Relaxed structures: Pna21 ZnSiN2(100) on Pm-3m Ca3BiN(100)

3 cells of ZnSiN2(100) on 4 of Ca3BiN(100), with [001] along [001]; the film is strained by +4.1% and −2.8% in the plane and −0.7% along its normal. The learned potential PET-MAD placed the film on the substrate, for up to three pairs of terminations. DFT then relaxed up to 6 Å on each side of the interface, with the rest of the substrate held and the rest of the film rigid, and the same atoms of each slab alone.

The interface (20 Bi, 60 Ca, 104 N, 42 Si and 42 Zn atoms), relaxed in r2SCAN+rVV10:
268
Lattice="0 4.8769 0 -19.5077 0 0 0 0 56" pbc="T T F"
Ca -12.712 4.874 6.535
Ca -2.958 4.874 6.535
N -12.163 2.435 6.602
Ca -10.065 2.439 6.608
N -2.409 2.435 6.602
Ca -0.311 2.439 6.608
Bi -19.442 4.876 8.778
Bi -9.688 4.876 8.778
Ca -12.484 2.436 8.899
Ca -2.73 2.436 8.899
Ca -16.895 2.438 9.043
Ca -7.141 2.438 9.043
Bi -14.695 4.874 9.089
Bi -4.941 4.874 9.089
Ca -12.185 0 11.345
Ca -2.431 0 11.345
N -17.08 2.437 11.345
Ca -9.781 2.438 11.288
N -7.326 2.437 11.345
Ca -0.027 2.438 11.288
Ca -17.08 0.001 11.384
Ca -7.326 0.001 11.384
N -12.18 2.437 11.403
N -2.426 2.437 11.403
Ca -14.61 2.437 11.454
Ca -4.856 2.437 11.454
Bi -14.631 0 13.802
Bi -9.754 0 13.802
Bi -4.877 0 13.802
Bi 0 0 13.802
Ca -17.069 2.438 13.802
Ca -12.192 2.438 13.802
Ca -7.315 2.438 13.802
Ca -2.438 2.438 13.802
Ca -17.069 0 16.24
Ca -12.192 0 16.24
Ca -7.315 0 16.24
Ca -2.438 0 16.24
N -17.069 2.438 16.24
Ca -14.631 2.438 16.24
N -12.192 2.438 16.24
Ca -9.754 2.438 16.24
N -7.315 2.438 16.24
Ca -4.877 2.438 16.24
N -2.438 2.438 16.24
Ca 0 2.438 16.24
Bi -14.631 0 18.679
Bi -9.754 0 18.679
Bi -4.877 0 18.679
Bi 0 0 18.679
Ca -17.069 2.438 18.679
Ca -12.192 2.438 18.679
Ca -7.315 2.438 18.679
Ca -2.438 2.438 18.679
Ca -17.069 0 21.117
Ca -12.192 0 21.117
Ca -7.315 0 21.117
Ca -2.438 0 21.117
N -17.069 2.438 21.117
Ca -14.631 2.438 21.117
N -12.192 2.438 21.117
Ca -9.754 2.438 21.117
N -7.315 2.438 21.117
Ca -4.877 2.438 21.117
N -2.438 2.438 21.117
Ca 0 2.438 21.117
Bi -14.631 0 23.556
Bi -9.754 0 23.556
Bi -4.877 0 23.556
Bi 0 0 23.556
Ca -17.069 2.438 23.556
Ca -12.192 2.438 23.556
Ca -7.315 2.438 23.556
Ca -2.438 2.438 23.556
Ca -2.443 0.007 25.942
Ca -0.033 2.444 25.912
Ca -17.106 0.003 26.004
Ca -12.191 0.003 25.967
Ca -7.279 0.007 26.042
N -17.073 2.44 25.99
N -12.194 2.442 26.047
Ca -9.681 2.448 25.995
N -7.296 2.447 26.043
Ca -4.878 2.448 25.965
N -2.445 2.447 25.97
Ca -14.675 2.44 26.084
Bi -4.787 0.022 28.231
Bi -9.761 0.035 28.288
Bi -0.126 0.01 28.253
Ca -12.052 2.441 28.327
Ca -2.411 2.446 28.318
Ca -17.427 2.455 28.404
Ca -7.155 2.447 28.564
Bi -14.592 4.848 28.568
Ca -14.984 2.368 30.708
N -17.154 2.531 30.726
Ca -17.63 4.869 30.752
Ca -8.847 4.346 31.12
N -6.956 2.817 31.237
Ca -5.582 4.848 31.151
Zn -17.209 2.3 32.634
Si -7.2 2.335 32.846
N -10.247 0.334 32.897
N -3.937 0.313 32.874
N -16.866 0.348 32.961
N -7.401 0.611 33.081
N -13.9 0.644 33.163
N -0.95 0.593 33.158
Zn -10.398 2.223 33.206
Zn -4.061 2.234 33.151
Si -0.835 2.217 33.386
Si -13.739 2.244 33.523
N -15.157 3.097 33.612
N -8.655 3.08 33.624
N -2.27 3.054 33.625
Si -15.437 4.82 33.742
Zn -12.024 4.812 33.665
Si -2.481 4.793 33.687
Zn -18.598 4.804 33.797
Si -8.83 4.816 33.823
Zn -5.665 4.789 33.929
N -18.866 2.801 33.962
N -12.223 2.816 33.994
N -5.825 2.782 33.952
N -2.552 0.337 35.444
N -15.512 0.338 35.486
N -8.992 0.359 35.516
Si -18.609 2.333 35.644
Si -5.629 2.341 35.629
Zn -15.417 2.356 35.609
Zn -8.782 2.379 35.565
N -11.894 0.62 35.735
Si -12.047 2.335 35.702
Zn -2.39 2.351 35.666
N -18.432 0.623 35.76
N -5.434 0.631 35.794
N -17.169 3.069 36.272
N -10.607 3.064 36.291
N -4.173 3.063 36.279
Si -16.971 4.794 36.379
Zn -13.713 4.81 36.406
Si -10.447 4.791 36.386
Zn -7.226 4.804 36.449
Si -3.974 4.786 36.384
Zn -0.753 4.81 36.4
N -13.521 2.789 36.542
N -0.544 2.792 36.545
N -7.037 2.8 36.557
N -16.785 0.359 38.065
N -10.283 0.359 38.065
N -3.78 0.359 38.065
Si -13.72 2.343 38.232
Si -7.218 2.343 38.232
Si -0.715 2.343 38.232
Zn -16.984 2.371 38.194
Zn -10.482 2.371 38.194
Zn -3.979 2.371 38.194
N -13.901 0.619 38.337
N -7.398 0.619 38.337
N -0.896 0.619 38.337
N -15.164 3.061 38.876
N -8.662 3.061 38.876
N -2.159 3.061 38.876
Zn -18.595 4.805 39.024
Si -15.351 4.782 38.981
Zn -12.092 4.805 39.024
Si -8.849 4.782 38.981
Zn -5.59 4.805 39.024
Si -2.346 4.782 38.981
N -18.79 2.789 39.151
N -12.288 2.789 39.151
N -5.785 2.789 39.151
N -15.538 0.353 40.659
N -9.036 0.353 40.659
N -2.533 0.353 40.659
Si -18.602 2.345 40.831
Si -12.1 2.345 40.831
Si -5.597 2.345 40.831
Zn -15.342 2.367 40.787
Zn -8.839 2.367 40.787
Zn -2.337 2.367 40.787
N -18.416 0.623 40.933
N -11.913 0.623 40.933
N -5.41 0.623 40.933
N -17.151 3.058 41.475
N -10.649 3.058 41.475
N -4.146 3.058 41.475
Si -16.97 4.782 41.578
Zn -13.732 4.808 41.618
Si -10.468 4.782 41.578
Zn -7.229 4.808 41.618
Si -3.965 4.782 41.578
Zn -0.726 4.808 41.618
N -13.533 2.798 41.745
N -7.031 2.798 41.745
N -0.528 2.798 41.745
N -16.785 0.359 43.257
N -10.283 0.359 43.257
N -3.78 0.359 43.257
Si -13.72 2.343 43.424
Si -7.218 2.343 43.424
Si -0.715 2.343 43.424
Zn -16.984 2.371 43.386
Zn -10.482 2.371 43.386
Zn -3.979 2.371 43.386
N -13.901 0.619 43.529
N -7.398 0.619 43.529
N -0.896 0.619 43.529
N -15.164 3.061 44.068
N -8.662 3.061 44.068
N -2.159 3.061 44.068
Zn -18.595 4.805 44.216
Si -15.351 4.782 44.172
Zn -12.092 4.805 44.216
Si -8.849 4.782 44.172
Zn -5.59 4.805 44.216
Si -2.346 4.782 44.172
N -18.79 2.789 44.343
N -12.288 2.789 44.343
N -5.785 2.789 44.343
N -15.54 0.361 45.856
N -9.038 0.361 45.856
N -2.535 0.361 45.856
Si -18.604 2.357 46.029
Zn -15.345 2.377 45.994
Si -12.102 2.357 46.029
Zn -8.842 2.377 45.994
Si -5.599 2.357 46.029
Zn -2.34 2.377 45.994
N -18.421 0.627 46.122
N -11.919 0.627 46.122
N -5.416 0.627 46.122
N -17.151 3.06 46.654
N -10.648 3.06 46.654
N -4.146 3.06 46.654
Si -16.986 4.768 46.735
Zn -13.703 4.79 46.724
Si -10.484 4.768 46.735
Zn -7.201 4.79 46.724
Si -3.981 4.768 46.735
Zn -0.698 4.79 46.724
N -13.554 2.778 46.918
N -7.051 2.778 46.918
N -0.549 2.778 46.918
N -16.781 0.378 48.443
N -10.278 0.378 48.443
N -3.776 0.378 48.443
N -13.861 0.636 48.74
N -7.358 0.636 48.74
N -0.856 0.636 48.74
Zn -17.017 2.368 48.728
Si -13.644 2.376 48.669
Zn -10.515 2.368 48.728
Si -7.141 2.376 48.669
Zn -4.012 2.368 48.728
Si -0.639 2.376 48.669
Si -15.282 4.662 48.965
Si -8.779 4.662 48.965
Si -2.276 4.662 48.965
N -15.168 3.047 49.199
N -8.666 3.047 49.199
N -2.163 3.047 49.199
Zn -18.612 4.67 49.289
Zn -12.109 4.67 49.289
Zn -5.607 4.67 49.289
N -18.742 2.79 49.5
N -12.24 2.79 49.5
N -5.737 2.79 49.5

The strained slab of Pna21 ZnSiN2(100) alone (84 N, 42 Si and 42 Zn atoms), relaxed in r2SCAN+rVV10:
168
Lattice="0 4.8769 0 -19.5077 0 0 0 0 30.24" pbc="T T F"
N -16.837 0.385 6.823
N -10.335 0.385 6.823
N -3.832 0.385 6.823
Zn -16.966 2.27 7.03
Zn -10.463 2.27 7.031
Zn -3.961 2.27 7.031
N -13.906 0.64 7.109
N -7.403 0.641 7.109
N -0.9 0.641 7.109
Si -13.79 2.254 7.344
Si -7.287 2.254 7.344
Si -0.784 2.254 7.344
N -15.207 3.108 7.583
N -8.705 3.108 7.583
N -2.202 3.108 7.583
Zn -18.562 4.837 7.594
Si -15.43 4.844 7.643
Zn -12.06 4.837 7.594
Si -8.927 4.844 7.643
Zn -5.557 4.837 7.594
Si -2.425 4.844 7.643
N -18.794 2.843 7.878
N -12.292 2.842 7.877
N -5.789 2.843 7.878
N -15.514 0.369 9.4
N -9.012 0.369 9.4
N -2.509 0.369 9.4
Si -18.587 2.359 9.583
Zn -15.368 2.379 9.596
Si -12.084 2.36 9.583
Zn -8.866 2.379 9.596
Si -5.582 2.359 9.583
Zn -2.363 2.379 9.596
N -18.418 0.653 9.668
N -11.915 0.653 9.668
N -5.413 0.653 9.668
N -17.15 3.097 10.199
N -10.648 3.097 10.199
N -4.145 3.097 10.199
Si -16.964 4.824 10.292
Zn -13.722 4.84 10.32
Si -10.462 4.824 10.292
Zn -7.22 4.84 10.32
Si -3.959 4.824 10.292
Zn -0.717 4.84 10.32
N -13.529 2.824 10.463
N -7.027 2.824 10.463
N -0.524 2.824 10.463
N -16.78 0.385 11.981
N -10.278 0.385 11.981
N -3.775 0.385 11.981
Zn -16.979 2.397 12.11
Si -13.715 2.369 12.148
Zn -10.476 2.397 12.11
Si -7.212 2.369 12.148
Zn -3.974 2.397 12.11
Si -0.71 2.369 12.148
N -13.896 0.645 12.253
N -7.393 0.645 12.253
N -0.89 0.645 12.253
N -15.159 3.087 12.792
N -8.657 3.087 12.792
N -2.154 3.087 12.792
Zn -18.59 4.831 12.94
Si -15.346 4.808 12.896
Zn -12.087 4.831 12.94
Si -8.844 4.808 12.896
Zn -5.584 4.831 12.94
Si -2.341 4.808 12.896
N -18.785 2.816 13.067
N -12.283 2.816 13.067
N -5.78 2.816 13.067
N -15.533 0.379 14.575
N -9.03 0.379 14.575
N -2.528 0.379 14.575
Si -18.597 2.371 14.747
Zn -15.337 2.393 14.703
Si -12.095 2.371 14.747
Zn -8.834 2.393 14.703
Si -5.592 2.371 14.747
Zn -2.332 2.393 14.703
N -18.41 0.649 14.849
N -11.908 0.649 14.849
N -5.405 0.649 14.849
N -17.146 3.084 15.391
N -10.643 3.084 15.391
N -4.141 3.084 15.391
Si -16.965 4.808 15.494
Zn -13.726 4.834 15.534
Si -10.462 4.808 15.494
Zn -7.224 4.834 15.534
Si -3.96 4.808 15.494
Zn -0.721 4.834 15.534
N -13.528 2.824 15.661
N -7.025 2.824 15.661
N -0.523 2.824 15.661
N -16.78 0.385 17.173
N -10.278 0.385 17.173
N -3.775 0.385 17.173
Zn -16.979 2.397 17.302
Si -13.715 2.369 17.34
Zn -10.476 2.397 17.302
Si -7.212 2.369 17.34
Zn -3.974 2.397 17.302
Si -0.71 2.369 17.34
N -13.896 0.645 17.445
N -7.393 0.645 17.445
N -0.89 0.645 17.445
N -15.159 3.087 17.984
N -8.657 3.087 17.984
N -2.154 3.087 17.984
Zn -18.59 4.831 18.132
Si -15.346 4.808 18.088
Zn -12.087 4.831 18.132
Si -8.844 4.808 18.088
Zn -5.584 4.831 18.132
Si -2.341 4.808 18.088
N -18.785 2.816 18.259
N -12.283 2.816 18.259
N -5.78 2.816 18.259
N -15.535 0.387 19.772
N -9.033 0.387 19.772
N -2.53 0.387 19.772
Si -18.599 2.383 19.945
Zn -15.34 2.403 19.91
Si -12.097 2.383 19.945
Zn -8.837 2.403 19.91
Si -5.594 2.383 19.945
Zn -2.335 2.403 19.91
N -18.416 0.653 20.038
N -11.914 0.653 20.038
N -5.411 0.653 20.038
N -17.146 3.086 20.569
N -10.643 3.086 20.569
N -4.141 3.086 20.569
Zn -13.698 4.816 20.64
Zn -7.196 4.816 20.64
Zn -0.693 4.816 20.64
Si -16.981 4.794 20.651
Si -10.479 4.794 20.651
Si -3.976 4.794 20.651
N -13.549 2.804 20.834
N -7.046 2.804 20.834
N -0.543 2.804 20.834
N -16.776 0.404 22.358
N -10.273 0.404 22.358
N -3.771 0.404 22.358
Zn -17.012 2.394 22.644
Si -13.639 2.402 22.585
Zn -10.509 2.394 22.644
Si -7.136 2.402 22.585
Zn -4.007 2.394 22.644
Si -0.633 2.402 22.585
N -13.856 0.662 22.655
N -7.353 0.662 22.655
N -0.851 0.662 22.655
Si -15.276 4.688 22.881
Si -8.774 4.688 22.881
Si -2.271 4.688 22.881
N -15.163 3.073 23.115
N -8.661 3.073 23.115
N -2.158 3.073 23.115
Zn -18.607 4.696 23.205
Zn -12.104 4.696 23.205
Zn -5.602 4.696 23.205
N -18.737 2.816 23.416
N -12.235 2.816 23.416
N -5.732 2.816 23.416

The interface (20 Bi, 60 Ca, 104 N, 42 Si and 42 Zn atoms), relaxed in r2SCAN+rVV10:
268
Lattice="0 4.8769 0 -19.5077 0 0 0 0 56" pbc="T T F"
Ca -11.983 2.439 6.548
Ca -2.229 2.439 6.548
Bi -10.004 4.872 6.515
Bi -0.25 4.872 6.515
Ca -17.172 0 8.646
Ca -7.418 0 8.646
Ca -19.338 2.435 8.687
Ca -9.584 2.435 8.687
N -12.363 2.434 8.82
N -2.609 2.434 8.82
N -17.003 2.434 9.02
N -7.249 2.434 9.02
Ca -12.065 4.875 8.981
Ca -2.311 4.875 8.981
Ca -14.694 2.437 9.164
Ca -4.941 2.437 9.164
Ca -17.146 2.436 11.342
Ca -12.133 2.436 11.348
Ca -7.392 2.436 11.342
Ca -2.379 2.436 11.348
Bi -14.62 4.875 11.355
Bi -9.756 4.875 11.387
Bi -4.867 4.875 11.355
Bi -0.002 4.875 11.387
Ca -17.069 0 13.784
Ca -12.192 0 13.784
Ca -7.315 0 13.784
Ca -2.438 0 13.784
N -17.069 2.438 13.784
Ca -14.631 2.438 13.784
N -12.192 2.438 13.784
Ca -9.754 2.438 13.784
N -7.315 2.438 13.784
Ca -4.877 2.438 13.784
N -2.438 2.438 13.784
Ca 0 2.438 13.784
Bi -14.631 0 16.222
Bi -9.754 0 16.222
Bi -4.877 0 16.222
Bi 0 0 16.222
Ca -17.069 2.438 16.222
Ca -12.192 2.438 16.222
Ca -7.315 2.438 16.222
Ca -2.438 2.438 16.222
Ca -17.069 0 18.661
Ca -12.192 0 18.661
Ca -7.315 0 18.661
Ca -2.438 0 18.661
N -17.069 2.438 18.661
Ca -14.631 2.438 18.661
N -12.192 2.438 18.661
Ca -9.754 2.438 18.661
N -7.315 2.438 18.661
Ca -4.877 2.438 18.661
N -2.438 2.438 18.661
Ca 0 2.438 18.661
Bi -14.631 0 21.099
Bi -9.754 0 21.099
Bi -4.877 0 21.099
Bi 0 0 21.099
Ca -17.069 2.438 21.099
Ca -12.192 2.438 21.099
Ca -7.315 2.438 21.099
Ca -2.438 2.438 21.099
Ca -17.069 0 23.538
Ca -12.192 0 23.538
Ca -7.315 0 23.538
Ca -2.438 0 23.538
N -17.069 2.438 23.538
Ca -14.631 2.438 23.538
N -12.192 2.438 23.538
Ca -9.754 2.438 23.538
N -7.315 2.438 23.538
Ca -4.877 2.438 23.538
N -2.438 2.438 23.538
Ca 0 2.438 23.538
Bi -14.64 0 25.925
Ca -12.236 2.44 25.911
Bi -19.501 0 26.038
Bi -9.743 0.005 25.968
Bi -4.889 0.004 25.991
Ca -17.05 2.436 25.977
Ca -7.266 2.444 25.971
Ca -2.507 2.439 26.003
N -12.113 2.442 28.182
Ca -9.824 2.446 28.199
Ca -7.253 0.01 28.307
N -2.409 2.442 28.308
Ca -0.064 2.44 28.308
Ca -12.225 0.003 28.445
Ca -16.904 4.872 28.351
N -17.188 2.433 28.503
Ca -14.426 2.444 28.472
N -7.504 2.454 28.478
Ca -2.556 0.001 28.645
Ca -4.793 2.465 28.656
Bi -14.536 0.018 30.576
Bi -5.171 0.073 30.693
Ca -16.63 2.418 30.884
Ca -7.364 2.452 30.946
N -9.311 2.573 32.772
N -2.912 2.598 32.896
Zn -3.15 4.505 32.919
N -15.941 2.554 33.027
Zn -15.992 4.533 33.046
N -19.477 2.823 33.134
N -6.502 2.842 33.183
Si -12.924 4.479 33.228
Zn -9.542 4.466 33.167
Si -6.271 4.521 33.161
N -13.005 2.822 33.265
Si -19.39 4.444 33.437
N -7.756 0.415 33.642
N -1.303 0.414 33.621
Zn -11.131 2.152 33.628
Zn -4.63 2.151 33.696
Si -1.522 2.155 33.707
N -14.289 0.408 33.847
Si -14.489 2.137 33.841
Si -7.971 2.148 33.795
N -11.387 0.143 33.887
Zn -17.683 2.148 33.862
N -17.886 0.138 33.978
N -4.877 0.163 34.02
N -1.595 2.547 35.47
N -8.121 2.563 35.495
N -14.616 2.567 35.552
Si -11.192 4.548 35.622
Zn -7.914 4.58 35.632
Zn -1.49 4.562 35.646
N -10.996 2.833 35.698
Si -17.684 4.545 35.692
Si -4.683 4.547 35.669
Zn -14.439 4.561 35.717
N -17.523 2.834 35.79
N -4.505 2.836 35.759
N -16.259 0.403 36.31
N -9.743 0.397 36.258
N -3.237 0.401 36.303
Zn -19.346 2.138 36.432
Si -16.061 2.123 36.41
Zn -12.797 2.146 36.41
Si -9.568 2.125 36.383
Zn -6.297 2.144 36.419
Si -3.054 2.127 36.38
N -19.14 0.124 36.552
N -12.601 0.129 36.562
N -6.125 0.13 36.568
N -15.877 2.568 38.075
N -9.375 2.568 38.075
N -2.872 2.568 38.075
Si -19.314 4.552 38.242
Zn -16.076 4.58 38.204
Si -12.812 4.552 38.242
Zn -9.573 4.58 38.204
Si -6.309 4.552 38.242
Zn -3.071 4.58 38.204
N -19.495 2.828 38.347
N -12.993 2.828 38.347
N -6.49 2.828 38.347
N -14.256 0.393 38.886
N -7.754 0.393 38.886
N -1.251 0.393 38.886
Zn -17.686 2.137 39.034
Si -14.443 2.114 38.99
Zn -11.184 2.137 39.034
Si -7.941 2.114 38.99
Zn -4.681 2.137 39.034
Si -1.438 2.114 38.99
N -17.882 0.121 39.161
N -11.38 0.121 39.161
N -4.877 0.121 39.161
N -14.63 2.561 40.669
N -8.127 2.561 40.669
N -1.625 2.561 40.669
Si -17.694 4.554 40.841
Zn -14.434 4.576 40.797
Si -11.191 4.554 40.841
Zn -7.931 4.576 40.797
Si -4.689 4.554 40.841
Zn -1.429 4.576 40.797
N -17.507 2.832 40.942
N -11.005 2.832 40.942
N -4.502 2.832 40.942
N -16.243 0.39 41.485
N -9.74 0.39 41.485
N -3.238 0.39 41.485
Zn -19.326 2.14 41.628
Si -16.062 2.114 41.588
Zn -12.823 2.14 41.628
Si -9.559 2.114 41.588
Zn -6.321 2.14 41.628
Si -3.057 2.114 41.588
N -19.128 0.13 41.755
N -12.625 0.13 41.755
N -6.122 0.13 41.755
N -15.877 2.568 43.267
N -9.375 2.568 43.267
N -2.872 2.568 43.267
Si -19.314 4.552 43.434
Zn -16.076 4.58 43.395
Si -12.812 4.552 43.434
Zn -9.573 4.58 43.395
Si -6.309 4.552 43.434
Zn -3.071 4.58 43.395
N -19.495 2.828 43.539
N -12.993 2.828 43.539
N -6.49 2.828 43.539
N -14.256 0.393 44.078
N -7.754 0.393 44.078
N -1.251 0.393 44.078
Zn -17.686 2.137 44.226
Si -14.443 2.114 44.182
Zn -11.184 2.137 44.226
Si -7.941 2.114 44.182
Zn -4.681 2.137 44.226
Si -1.438 2.114 44.182
N -17.882 0.121 44.352
N -11.38 0.121 44.352
N -4.877 0.121 44.352
N -14.632 2.57 45.866
N -8.13 2.57 45.866
N -1.627 2.57 45.866
Si -17.696 4.566 46.039
Zn -14.437 4.586 46.004
Si -11.194 4.566 46.039
Zn -7.934 4.586 46.004
Si -4.691 4.566 46.039
Zn -1.431 4.586 46.004
N -17.513 2.836 46.132
N -11.011 2.836 46.132
N -4.508 2.836 46.132
N -16.243 0.392 46.663
N -9.74 0.392 46.663
N -3.237 0.392 46.663
Zn -19.298 2.122 46.734
Si -16.078 2.1 46.745
Zn -12.795 2.122 46.734
Si -9.575 2.1 46.745
Zn -6.293 2.122 46.734
Si -3.073 2.1 46.745
N -19.148 0.11 46.928
N -12.646 0.11 46.928
N -6.143 0.11 46.928
N -15.873 2.587 48.452
N -9.37 2.587 48.452
N -2.868 2.587 48.452
N -19.455 2.845 48.749
N -12.953 2.845 48.749
N -6.45 2.845 48.749
Si -19.238 4.584 48.679
Zn -16.109 4.576 48.737
Si -12.735 4.584 48.679
Zn -9.607 4.576 48.737
Si -6.233 4.584 48.679
Zn -3.104 4.576 48.737
Si -14.373 1.994 48.974
Si -7.871 1.994 48.974
Si -1.368 1.994 48.974
N -14.26 0.379 49.209
N -7.758 0.379 49.209
N -1.255 0.379 49.209
Zn -17.704 2.002 49.299
Zn -11.201 2.002 49.299
Zn -4.699 2.002 49.299
N -17.834 0.122 49.51
N -11.332 0.122 49.51
N -4.829 0.122 49.51
